Relaxed crystal structures

Ho8Th (I4/mmm), relaxed in r2SCAN:
{"group": "I4/mmm", "cell": {"a": 10.582, "c": 5.049}, "sites": [["Ho", "8h", 0.3364, 0.3364, 0], ["Ho", "8i", 0.3309, 0, 0], ["Th", "2a", 0, 0, 0]]}

Ac3ThBi4 (Pm-3m), relaxed in r2SCAN:
{"group": "Pm-3m", "cell": {"a": 6.778}, "sites": [["Th", "1a", 0, 0, 0], ["Ac", "3c", 0, 0.5, 0.5], ["Bi", "1b", 0.5, 0.5, 0.5], ["Bi", "3d", 0.5, 0, 0]]}

Ra2ThAu6 (P6/mmm), relaxed in r2SCAN:
{"group": "P6/mmm", "cell": {"a": 4.822, "c": 12.474}, "sites": [["Th", "1a", 0, 0, 0], ["Ra", "2e", 0, 0, 0.3217], ["Au", "4h", "1/3", "2/3", 0.1275], ["Au", "2d", "1/3", "2/3", 0.5]]}

Ra2ThPt2Au4 (P-3m1), relaxed in r2SCAN:
{"group": "P-3m1", "cell": {"a": 4.732, "c": 12.602}, "sites": [["Th", "1a", 0, 0, 0], ["Ra", "2c", 0, 0, 0.3172], ["Pt", "2d", "1/3", "2/3", 0.1154], ["Au", "2d", "1/3", "2/3", 0.8606], ["Au", "2d", "1/3", "2/3", 0.5013]]}

RaThHg2Tl2 (P-6m2), relaxed in PBEsol:
{"group": "P-6m2", "cell": {"a": 5.03, "c": 8.327}, "sites": [["Th", "1a", 0, 0, 0], ["Ra", "1b", 0, 0, 0.5], ["Hg", "2h", "1/3", "2/3", 0.1843], ["Tl", "2i", "2/3", "1/3", 0.2101]]}

RaThHg2Pb2 (P-6m2), relaxed in PBEsol:
{"group": "P-6m2", "cell": {"a": 4.829, "c": 9.468}, "sites": [["Th", "1a", 0, 0, 0], ["Ra", "1b", 0, 0, 0.5], ["Hg", "2h", "1/3", "2/3", 0.1602], ["Pb", "2i", "2/3", "1/3", 0.2541]]}

RaThHg2Pb2 (P-6m2), relaxed in r2SCAN:
{"group": "P-6m2", "cell": {"a": 4.869, "c": 9.653}, "sites": [["Th", "1a", 0, 0, 0], ["Ra", "1b", 0, 0, 0.5], ["Hg", "2h", "1/3", "2/3", 0.1583], ["Pb", "2i", "2/3", "1/3", 0.2532]]}

RaThAuHgPb2 (P3m1), relaxed in r2SCAN:
{"group": "P3m1", "cell": {"a": 4.814, "c": 9.617}, "sites": [["Th", "1a", 0, 0, 0], ["Ra", "1a", 0, 0, 0.5216], ["Hg", "1b", "1/3", "2/3", 0.1725], ["Au", "1b", "1/3", "2/3", 0.8568], ["Pb", "1c", "2/3", "1/3", 0.2675], ["Pb", "1c", "2/3", "1/3", 0.7716]]}

Ra3ThHg4 (P4/mmm), relaxed in PBEsol:
{"group": "P4/mmm", "cell": {"a": 4.015, "c": 16.697}, "sites": [["Th", "1a", 0, 0, 0], ["Ra", "2g", 0, 0, 0.238], ["Ra", "1b", 0, 0, 0.5], ["Hg", "2h", 0.5, 0.5, 0.0996], ["Hg", "2h", 0.5, 0.5, 0.3709]]}

Ra5ThAu2Hg2 (P4/mmm), relaxed in PBEsol:
{"group": "P4/mmm", "cell": {"a": 3.995, "c": 23.543}, "sites": [["Th", "1a", 0, 0, 0], ["Au", "2h", 0.5, 0.5, 0.0631], ["Ra", "2g", 0, 0, 0.1573], ["Ra", "2h", 0.5, 0.5, 0.3175], ["Hg", "2g", 0, 0, 0.4051], ["Ra", "1d", 0.5, 0.5, 0.5]]}

Ra4ThHg5 (P4/mmm), relaxed in r2SCAN:
{"group": "P4/mmm", "cell": {"a": 4.124, "c": 21.213}, "sites": [["Th", "1a", 0, 0, 0], ["Ra", "2g", 0, 0, 0.1882], ["Ra", "2g", 0, 0, 0.3963], ["Hg", "2h", 0.5, 0.5, 0.0773], ["Hg", "2h", 0.5, 0.5, 0.2933], ["Hg", "1d", 0.5, 0.5, 0.5]]}

Ac3ThBi4 (R-3m), relaxed in r2SCAN:
{"group": "R-3m", "cell": {"a": 4.793, "c": 47.129}, "sites": [["Th", "3a", 0, 0, 0], ["Ac", "3b", 0, 0, 0.5], ["Ac", "6c", 0, 0, 0.2517], ["Bi", "6c", 0, 0, 0.1238], ["Bi", "6c", 0, 0, 0.3711]]}

Ac3ThBi4 (Cmmm), relaxed in r2SCAN:
{"group": "Cmmm", "cell": {"a": 13.552, "b": 9.61, "c": 4.79}, "sites": [["Th", "2a", 0, 0, 0], ["Ac", "2b", 0.5, 0, 0], ["Ac", "4f", 0.25, 0.25, 0.5], ["Bi", "4g", 0.2432, 0, 0], ["Bi", "4j", 0, 0.2377, 0.5]]}

Ac3ThBi4 (C2/m), relaxed in r2SCAN:
{"group": "C2/m", "cell": {"a": 15.894, "b": 4.793, "c": 8.313, "beta": 100.14}, "sites": [["Ac", "2a", 0, 0, 0], ["Ac", "4i", 0.2545, 0, 0.7521], ["Th", "2d", 0, 0.5, 0.5], ["Bi", "4i", 0.1181, 0, 0.3845], ["Bi", "4i", 0.3771, 0, 0.138]]}
